Relaxed structures from a DFT study of Au on Si's site at the Frank partial of interstitial type in Si (Fd-3m)

They can include metastable forms and reference structures, such as a clean host or a free molecule. Learned potentials proposed many of the starting structures, and made any amorphous part.

The defect in the dipole's cell (AuSi623, charge -1), relaxed in r2SCAN:
624
Lattice="20.0514 -20.3168 -0.0005 20.2121 20.3168 -0.0013 0 0 15.3992" pbc="T T T"
Si 25.357 -12.392 0.021
Si 18.646 -9.762 0.015
Si 20.893 -9.015 0.039
Si 14.137 -6.768 0.037
Si 25.547 6.814 0.038
Si 18.795 9.022 0.042
Si 25.572 9.198 0
Si 21.043 9.774 0.019
Si 14.335 12.402 0.023
Si 25.372 -10.049 0.061
Si 27.657 -9.52 0.108
Si 27.654 -7.139 0.126
Si 20.917 -6.666 0.082
Si 29.92 -6.561 0.14
Si 23.192 -5.982 0.106
Si 16.37 -5.896 0.066
Si 16.383 -3.517 0.119
Si 11.799 -2.813 0.118
Si 18.66 -2.737 0.133
Au 27.975 2.712 0.113
Si 21.019 2.752 0.137
Si 23.286 3.536 0.134
Si 16.447 3.605 0.146
Si 23.319 5.918 0.069
Si 16.491 5.981 0.104
Si 9.776 6.562 0.135
Si 18.77 6.671 0.083
Si 12.04 7.143 0.123
Si 12.037 9.524 0.107
Si 14.321 10.058 0.062
Si 29.938 -4.17 0.186
Si 23.237 -3.612 0.15
Si 25.515 -2.908 0.184
Si 18.71 -0.365 0.199
Si 20.984 0.378 0.204
Si 14.162 2.894 0.171
Si 9.757 4.165 0.178
Si 25.545 -0.505 0.323
Si 14.174 0.472 0.283
Si 11.914 -0.296 0.425
Si 27.788 0.259 0.526
Si 8.3 -1.339 1.47
Si 31.366 1.363 1.458
Si 6.013 -1.135 1.594
Si 33.729 -1.112 1.643
Si 33.654 1.151 1.599
Si 19.745 -19.146 1.745
Si 35.839 -1.942 1.734
Si 5.954 1.126 1.652
Si 3.844 1.957 1.734
Si 37.81 1.979 1.726
Si 31.143 3.663 1.745
Si 22.088 18.351 1.728
Si 19.941 19.16 1.745
Si 17.562 -15.996 1.828
Si 19.755 -15.205 1.849
Si 13.078 -13.212 1.847
Si 6.385 -4.767 1.836
Si 8.503 -3.635 1.836
Si 33.283 4.778 1.808
Si 28.839 7.182 1.845
Si 22.129 16.01 1.832
Si 24.118 -16.061 1.865
Si 26.442 -13.251 1.945
Si 19.753 -12.874 1.892
Si 15.26 -12.234 1.876
Si 21.987 -12.146 1.917
Si 15.271 -9.877 1.917
Si 10.805 -9.583 1.877
Si 17.498 -9.021 1.943
Si 10.854 -7.202 1.88
Si 33.329 -4.729 1.898
Si 35.623 -4.242 1.869
Si 26.607 3.568 1.948
Si 6.362 4.74 1.896
Si 26.705 6.01 1.936
Si 22.191 9.035 1.948
Si 28.885 9.568 1.872
Si 24.417 9.897 1.924
Si 17.703 12.156 1.921
Si 24.428 12.252 1.885
Si 19.938 12.886 1.897
Si 26.613 13.225 1.861
Si 13.251 13.262 1.948
Si 19.935 15.217 1.852
Si 28.74 -10.44 2.036
Si 22.008 -9.812 1.961
Si 24.283 -9.186 1.989
Si 31.001 -7.497 2.049
Si 24.304 -6.825 2.027
Si 17.516 -6.659 1.987
Si 12.975 -6.035 1.966
Si 19.777 -5.886 2.01
Si 12.966 -3.598 2.033
Si 19.91 5.894 2.012
Si 22.171 6.673 1.992
Si 15.386 6.828 2.026
Si 8.694 7.498 2.045
Si 15.408 9.192 1.99
Si 17.683 9.82 1.964
Si 10.956 10.443 2.037
Si 26.584 -6.21 2.057
Si 26.622 -3.808 2.096
Si 19.809 -3.522 2.055
Si 22.094 -2.794 2.076
Si 15.226 -2.738 2.051
Si 22.114 -0.418 2.139
Si 17.568 0.421 2.131
Si 24.393 2.738 2.086
Si 17.587 2.798 2.075
Si 10.791 3.157 2.138
Si 19.871 3.53 2.061
Si 13.069 3.801 2.087
Si 13.106 6.208 2.052
Si 28.909 -3.197 2.169
Si 15.302 -0.342 2.181
Si 24.376 0.336 2.188
Si 28.817 -0.792 2.448
Si 10.878 0.718 2.425
Si 8.827 -0.069 3.332
Si 30.854 0.073 3.319
Si 5.036 -1.926 3.541
Si 34.648 1.939 3.537
Si 32.534 -1.584 3.566
Si 2.882 -1.157 3.643
Si 36.803 1.173 3.641
Si 7.155 1.597 3.571
Si 20.759 -18.343 3.674
Si 36.84 -1.141 3.657
Si 2.845 1.156 3.659
Si 29.944 4.152 3.722
Si 34.495 4.231 3.726
Si 18.926 18.357 3.674
Si 20.832 -16.001 3.768
Si 23.048 -15.263 3.793
Si 16.456 -15.231 3.753
Si 16.427 -12.909 3.798
Si 23.078 -12.95 3.839
Si 18.64 -12.101 3.82
Si 11.95 -10.241 3.804
Si 14.111 -9.17 3.845
Si 9.706 -6.545 3.795
Si 5.181 -4.215 3.752
Si 9.727 -4.154 3.783
Si 32.245 -3.872 3.821
Si 7.447 3.882 3.817
Si 29.975 6.545 3.774
Si 32.113 7.71 3.775
Si 25.579 9.172 3.842
Si 27.742 10.239 3.799
Si 21.048 12.113 3.826
Si 27.785 12.606 3.786
Si 23.261 12.923 3.806
Si 16.613 12.961 3.843
Si 23.224 15.244 3.764
Si 16.642 15.275 3.797
Si 18.858 16.015 3.772
Si 25.357 -12.393 3.871
Si 25.372 -10.05 3.912
Si 18.647 -9.761 3.864
Si 20.895 -9.011 3.889
Si 14.131 -6.778 3.888
Si 20.921 -6.66 3.932
Si 16.365 -5.903 3.916
Si 27.865 2.807 3.887
Si 23.322 5.907 3.917
Si 18.77 6.67 3.935
Si 25.562 6.773 3.87
Si 18.795 9.021 3.892
Si 21.044 9.773 3.87
Si 14.321 10.058 3.913
Si 14.334 12.402 3.874
Si 27.657 -9.521 3.959
Si 27.655 -7.141 3.978
Si 29.924 -6.574 3.998
Si 23.199 -5.972 3.955
Si 23.242 -3.596 3.998
Si 16.379 -3.522 3.97
Si 25.529 -2.889 4.028
Si 11.798 -2.815 3.968
Si 18.656 -2.742 3.984
Si 21.004 2.747 4.001
Si 14.162 2.894 4.022
Si 23.267 3.528 3.999
Si 16.447 3.604 3.999
Si 9.758 4.165 4.028
Si 16.492 5.98 3.955
Si 9.776 6.562 3.985
Si 12.041 7.143 3.974
Si 12.038 9.524 3.959
Si 29.94 -4.187 4.05
Si 25.515 -0.466 4.139
Si 18.703 -0.369 4.052
Si 20.976 0.373 4.056
Si 14.173 0.472 4.133
Si 11.914 -0.297 4.276
Si 27.783 0.287 4.269
Si 8.302 -1.34 5.319
Si 31.381 1.341 5.31
Si 6.014 -1.135 5.443
Si 33.671 1.148 5.44
Si 33.733 -1.114 5.496
Si 5.955 1.126 5.501
Si 19.746 -19.145 5.595
Si 35.843 -1.943 5.584
Si 3.845 1.957 5.584
Si 37.811 1.98 5.575
Si 31.162 3.642 5.641
Si 22.086 18.353 5.577
Si 19.939 19.161 5.594
Si 24.122 -16.061 5.713
Si 17.556 -15.995 5.672
Si 19.753 -15.204 5.695
Si 13.071 -13.214 5.699
Si 19.753 -12.873 5.741
Si 15.257 -12.237 5.725
Si 10.806 -9.581 5.729
Si 10.854 -7.201 5.73
Si 6.386 -4.77 5.684
Si 33.328 -4.728 5.749
Si 35.624 -4.243 5.719
Si 8.504 -3.636 5.684
Si 6.365 4.74 5.745
Si 33.289 4.775 5.662
Si 28.838 7.202 5.716
Si 28.884 9.583 5.726
Si 24.431 12.243 5.731
Si 19.937 12.886 5.746
Si 26.615 13.22 5.706
Si 19.934 15.218 5.701
Si 22.128 16.013 5.68
Si 26.443 -13.251 5.795
Si 21.988 -12.144 5.766
Si 15.269 -9.879 5.767
Si 22.01 -9.809 5.811
Si 24.286 -9.181 5.838
Si 17.498 -9.021 5.792
Si 17.517 -6.659 5.837
Si 12.975 -6.036 5.816
Si 26.716 6.035 5.802
Si 22.177 6.668 5.84
Si 22.193 9.03 5.796
Si 15.407 9.192 5.84
Si 17.682 9.821 5.814
Si 24.424 9.883 5.767
Si 17.703 12.156 5.77
Si 13.251 13.262 5.799
Si 28.741 -10.44 5.887
Si 31.002 -7.5 5.906
Si 24.308 -6.817 5.877
Si 26.588 -6.199 5.906
Si 19.779 -5.883 5.86
Si 26.624 -3.79 5.945
Si 12.965 -3.598 5.884
Si 19.812 -3.519 5.905
Si 22.1 -2.788 5.927
Si 15.225 -2.739 5.902
Si 24.459 2.746 5.909
Si 17.583 2.797 5.932
Si 19.866 3.528 5.92
Si 26.723 3.596 5.858
Si 13.069 3.8 5.938
Si 19.913 5.892 5.863
Si 13.106 6.207 5.902
Si 15.386 6.828 5.877
Si 8.694 7.498 5.895
Si 10.957 10.44 5.891
Si 28.902 -3.148 5.998
Si 22.124 -0.411 5.987
Si 15.301 -0.343 6.032
Si 24.391 0.349 6.041
Si 17.566 0.42 5.984
Si 10.791 3.156 5.988
Si 28.81 -0.705 6.288
Si 10.878 0.718 6.275
Si 8.827 -0.069 7.182
Si 30.864 0.084 7.186
Si 5.037 -1.926 7.389
Si 32.537 -1.583 7.42
Si 7.154 1.596 7.421
Si 34.647 1.937 7.388
Si 20.761 -18.342 7.523
Si 2.882 -1.157 7.492
Si 36.842 -1.141 7.508
Si 2.846 1.155 7.508
Si 36.804 1.173 7.489
Si 18.928 18.357 7.525
Si 20.839 -16 7.611
Si 23.053 -15.261 7.639
Si 16.459 -15.23 7.601
Si 16.428 -12.908 7.646
Si 9.706 -6.543 7.645
Si 5.181 -4.215 7.598
Si 9.727 -4.152 7.633
Si 29.963 4.16 7.612
Si 34.499 4.229 7.579
Si 29.982 6.552 7.636
Si 32.119 7.715 7.63
Si 27.784 12.611 7.637
Si 23.26 12.925 7.648
Si 23.224 15.246 7.608
Si 16.642 15.275 7.647
Si 18.858 16.014 7.622
Si 23.081 -12.948 7.687
Si 25.359 -12.39 7.72
Si 18.641 -12.1 7.668
Si 11.952 -10.237 7.656
Si 18.648 -9.759 7.713
Si 14.114 -9.168 7.695
Si 20.897 -9.009 7.738
Si 14.133 -6.775 7.737
Si 32.246 -3.868 7.672
Si 7.445 3.881 7.668
Si 25.567 6.778 7.733
Si 18.796 9.021 7.741
Si 25.581 9.175 7.696
Si 21.044 9.772 7.717
Si 27.741 10.246 7.654
Si 21.049 12.113 7.673
Si 14.335 12.402 7.724
Si 16.614 12.961 7.692
Si 25.374 -10.046 7.761
Si 27.659 -9.516 7.808
Si 27.655 -7.133 7.828
Si 20.923 -6.657 7.781
Si 29.919 -6.55 7.841
Si 23.202 -5.968 7.806
Si 16.367 -5.9 7.766
Si 23.246 -3.591 7.85
Si 16.382 -3.52 7.82
Si 11.798 -2.814 7.818
Si 18.661 -2.738 7.834
Si 21.038 2.75 7.842
Si 27.89 2.827 7.831
Si 23.321 3.53 7.838
Si 23.329 5.91 7.77
Si 16.492 5.98 7.805
Si 9.776 6.561 7.835
Si 18.771 6.67 7.783
Si 12.041 7.141 7.824
Si 12.038 9.521 7.809
Si 14.321 10.058 7.763
Si 29.934 -4.149 7.892
Si 25.532 -2.881 7.881
Si 18.711 -0.366 7.901
Si 20.988 0.377 7.906
Si 14.16 2.894 7.874
Si 16.444 3.604 7.851
Si 9.757 4.165 7.878
Si 25.52 -0.457 7.999
Si 14.173 0.472 7.985
Si 11.913 -0.297 8.126
Si 27.782 0.307 8.148
Si 8.3 -1.338 9.168
Si 31.389 1.351 9.176
Si 6.013 -1.135 9.293
Si 33.677 1.149 9.296
Si 19.747 -19.146 9.443
Si 35.843 -1.943 9.434
Si 33.733 -1.113 9.353
Si 5.954 1.126 9.351
Si 3.844 1.957 9.434
Si 37.813 1.98 9.424
Si 22.089 18.351 9.426
Si 19.943 19.159 9.444
Si 17.576 -15.995 9.511
Si 19.767 -15.202 9.538
Si 6.384 -4.765 9.533
Si 8.503 -3.634 9.534
Si 31.184 3.651 9.52
Si 33.308 4.781 9.519
Si 22.13 16.009 9.529
Si 24.118 -16.061 9.564
Si 26.442 -13.251 9.644
Si 13.08 -13.209 9.552
Si 19.757 -12.871 9.588
Si 15.264 -12.232 9.576
Si 21.991 -12.142 9.615
Si 15.273 -9.875 9.617
Si 10.809 -9.575 9.581
Si 17.502 -9.018 9.642
Si 10.855 -7.196 9.58
Si 33.328 -4.727 9.601
Si 35.623 -4.243 9.568
Si 6.362 4.74 9.596
Si 28.844 7.212 9.578
Si 22.192 9.033 9.645
Si 28.887 9.591 9.579
Si 24.417 9.9 9.609
Si 17.704 12.156 9.619
Si 24.427 12.255 9.575
Si 19.938 12.886 9.595
Si 26.612 13.227 9.555
Si 13.251 13.263 9.648
Si 19.936 15.217 9.55
Si 28.74 -10.439 9.735
Si 22.013 -9.806 9.66
Si 24.287 -9.178 9.688
Si 31 -7.494 9.746
Si 24.31 -6.814 9.728
Si 17.52 -6.656 9.687
Si 12.977 -6.033 9.666
Si 19.782 -5.879 9.71
Si 12.967 -3.596 9.733
Si 19.914 5.893 9.711
Si 26.721 6.052 9.673
Si 22.177 6.67 9.69
Si 15.385 6.828 9.726
Si 8.694 7.498 9.744
Si 15.408 9.192 9.689
Si 17.683 9.821 9.663
Si 10.955 10.444 9.735
Si 26.59 -6.194 9.757
Si 26.626 -3.784 9.799
Si 19.817 -3.515 9.755
Si 22.105 -2.783 9.78
Si 15.228 -2.737 9.751
Si 22.131 -0.405 9.841
Si 17.573 0.422 9.834
Si 17.596 2.799 9.776
Si 24.477 2.754 9.78
Si 10.789 3.156 9.838
Si 19.887 3.529 9.762
Si 26.739 3.616 9.785
Si 13.066 3.8 9.788
Si 13.106 6.207 9.752
Si 28.904 -3.136 9.857
Si 15.306 -0.341 9.881
Si 24.399 0.356 9.904
Si 10.877 0.718 10.125
Si 28.808 -0.691 10.166
Si 8.826 -0.07 11.032
Si 30.868 0.093 11.05
Si 5.036 -1.926 11.24
Si 34.655 1.94 11.243
Si 32.534 -1.582 11.274
Si 2.881 -1.158 11.342
Si 36.808 1.17 11.339
Si 7.154 1.596 11.271
Si 20.758 -18.343 11.374
Si 16.495 -15.225 11.439
Si 5.182 -4.215 11.45
Si 36.845 -1.143 11.358
Si 2.844 1.155 11.358
Si 34.55 4.235 11.413
Si 18.931 18.355 11.373
Si 20.832 -16 11.465
Si 23.048 -15.262 11.491
Si 16.438 -12.904 11.494
Si 23.078 -12.949 11.538
Si 18.648 -12.096 11.517
Si 11.957 -10.23 11.507
Si 14.118 -9.164 11.545
Si 9.707 -6.537 11.494
Si 9.726 -4.148 11.482
Si 32.245 -3.869 11.523
Si 7.444 3.881 11.518
Si 29.991 4.173 11.488
Si 29.992 6.564 11.496
Si 32.128 7.723 11.482
Si 25.571 9.207 11.537
Si 27.739 10.261 11.502
Si 21.049 12.114 11.523
Si 27.782 12.621 11.484
Si 23.261 12.923 11.501
Si 16.614 12.961 11.541
Si 23.225 15.244 11.46
Si 16.643 15.274 11.496
Si 18.859 16.013 11.471
Si 25.357 -12.392 11.569
Si 25.373 -10.049 11.61
Si 18.653 -9.756 11.563
Si 20.9 -9.006 11.588
Si 14.135 -6.772 11.587
Si 20.926 -6.655 11.631
Si 16.369 -5.898 11.615
Si 23.327 5.918 11.622
Si 18.771 6.671 11.632
Si 25.548 6.825 11.572
Si 18.796 9.022 11.59
Si 21.044 9.773 11.566
Si 14.321 10.059 11.612
Si 14.335 12.402 11.573
Si 27.657 -9.518 11.657
Si 27.654 -7.136 11.677
Si 29.92 -6.559 11.685
Si 23.204 -5.965 11.656
Si 29.935 -4.166 11.739
Si 23.251 -3.588 11.702
Si 16.384 -3.517 11.669
Si 25.537 -2.877 11.738
Si 11.799 -2.812 11.667
Si 18.663 -2.736 11.684
Si 21.043 2.754 11.694
Si 14.162 2.894 11.721
Si 23.328 3.537 11.7
Si 16.448 3.605 11.694
Si 9.755 4.165 11.728
Si 16.492 5.981 11.653
Si 9.776 6.562 11.684
Si 12.04 7.144 11.673
Si 12.037 9.526 11.657
Si 18.718 -0.363 11.752
Si 20.997 0.381 11.762
Si 14.174 0.473 11.832
Si 27.914 2.855 11.777
Si 25.528 -0.45 11.862
Si 11.914 -0.295 11.975
Si 27.786 0.315 12.041
Si 8.3 -1.339 13.019
Si 31.387 1.368 13.037
Si 6.013 -1.135 13.143
Si 33.673 1.148 13.146
Si 33.737 -1.114 13.203
Si 5.953 1.126 13.201
Si 19.745 -19.146 13.295
Si 35.846 -1.945 13.284
Si 3.844 1.956 13.284
Si 37.81 1.979 13.277
Si 33.371 4.797 13.341
Si 22.088 18.351 13.277
Si 19.941 19.159 13.295
Si 24.117 -16.061 13.414
Si 17.563 -15.995 13.374
Si 19.757 -15.204 13.396
Si 13.098 -13.198 13.399
Si 19.754 -12.873 13.44
Si 15.275 -12.225 13.423
Si 10.812 -9.564 13.43
Si 10.857 -7.189 13.429
Si 6.385 -4.766 13.385
Si 35.625 -4.245 13.418
Si 8.504 -3.635 13.385
Si 31.279 3.68 13.353
Si 6.361 4.74 13.446
Si 28.852 7.245 13.427
Si 28.889 9.613 13.425
Si 24.427 12.253 13.431
Si 19.938 12.886 13.445
Si 26.613 13.225 13.409
Si 19.935 15.217 13.401
Si 22.13 16.009 13.381
Si 26.442 -13.251 13.494
Si 21.988 -12.145 13.465
Si 15.279 -9.869 13.466
Si 22.01 -9.81 13.51
Si 24.285 -9.183 13.537
Si 17.505 -9.014 13.491
Si 17.522 -6.652 13.536
Si 12.978 -6.029 13.515
Si 33.329 -4.728 13.451
Si 26.71 6.129 13.5
Si 22.171 6.674 13.54
Si 22.191 9.036 13.495
Si 15.408 9.192 13.538
Si 17.683 9.821 13.513
Si 24.417 9.899 13.468
Si 17.704 12.156 13.469
Si 13.251 13.262 13.497
Si 28.74 -10.439 13.585
Si 31 -7.494 13.596
Si 24.308 -6.82 13.577
Si 26.587 -6.2 13.605
Si 19.784 -5.877 13.559
Si 26.631 -3.796 13.649
Si 12.967 -3.594 13.582
Si 19.819 -3.512 13.605
Si 22.108 -2.779 13.63
Si 15.228 -2.736 13.601
Si 17.589 2.799 13.622
Si 24.504 2.778 13.648
Si 19.874 3.531 13.606
Si 13.069 3.801 13.636
Si 19.91 5.895 13.56
Si 13.106 6.208 13.601
Si 15.386 6.828 13.575
Si 8.693 7.498 13.594
Si 10.955 10.445 13.585
Si 28.913 -3.152 13.694
Si 22.15 -0.397 13.695
Si 15.304 -0.341 13.73
Si 17.57 0.422 13.68
Si 10.79 3.157 13.687
Si 26.738 3.75 13.683
Si 24.426 0.365 13.776
Si 28.793 -0.727 14.041
Si 10.877 0.718 13.975
Si 8.826 -0.069 14.882
Si 30.842 0.09 14.891
Si 5.036 -1.926 15.091
Si 32.521 -1.577 15.114
Si 7.154 1.596 15.121
Si 34.645 1.938 15.097
Si 20.758 -18.343 15.224
Si 2.881 -1.158 15.193
Si 36.843 -1.142 15.209
Si 2.845 1.155 15.209
Si 36.8 1.172 15.191
Si 29.964 4.199 15.195
Si 18.929 18.356 15.225
Si 20.831 -16.001 15.318
Si 23.047 -15.263 15.342
Si 16.469 -15.231 15.307
Si 16.43 -12.909 15.348
Si 9.707 -6.54 15.346
Si 5.181 -4.215 15.301
Si 9.727 -4.151 15.334
Si 34.515 4.23 15.287
Si 30.03 6.556 15.314
Si 32.135 7.741 15.322
Si 27.783 12.616 15.339
Si 23.224 15.245 15.312
Si 16.642 15.274 15.347
Si 18.859 16.014 15.322
Si 23.078 -12.949 15.388
Si 18.642 -12.102 15.369
Si 11.966 -10.221 15.352
Si 14.122 -9.157 15.394
Si 32.247 -3.866 15.371
Si 7.445 3.881 15.367
Si 27.74 10.253 15.356
Si 21.048 12.114 15.374
Si 23.261 12.924 15.354
Si 16.614 12.961 15.392
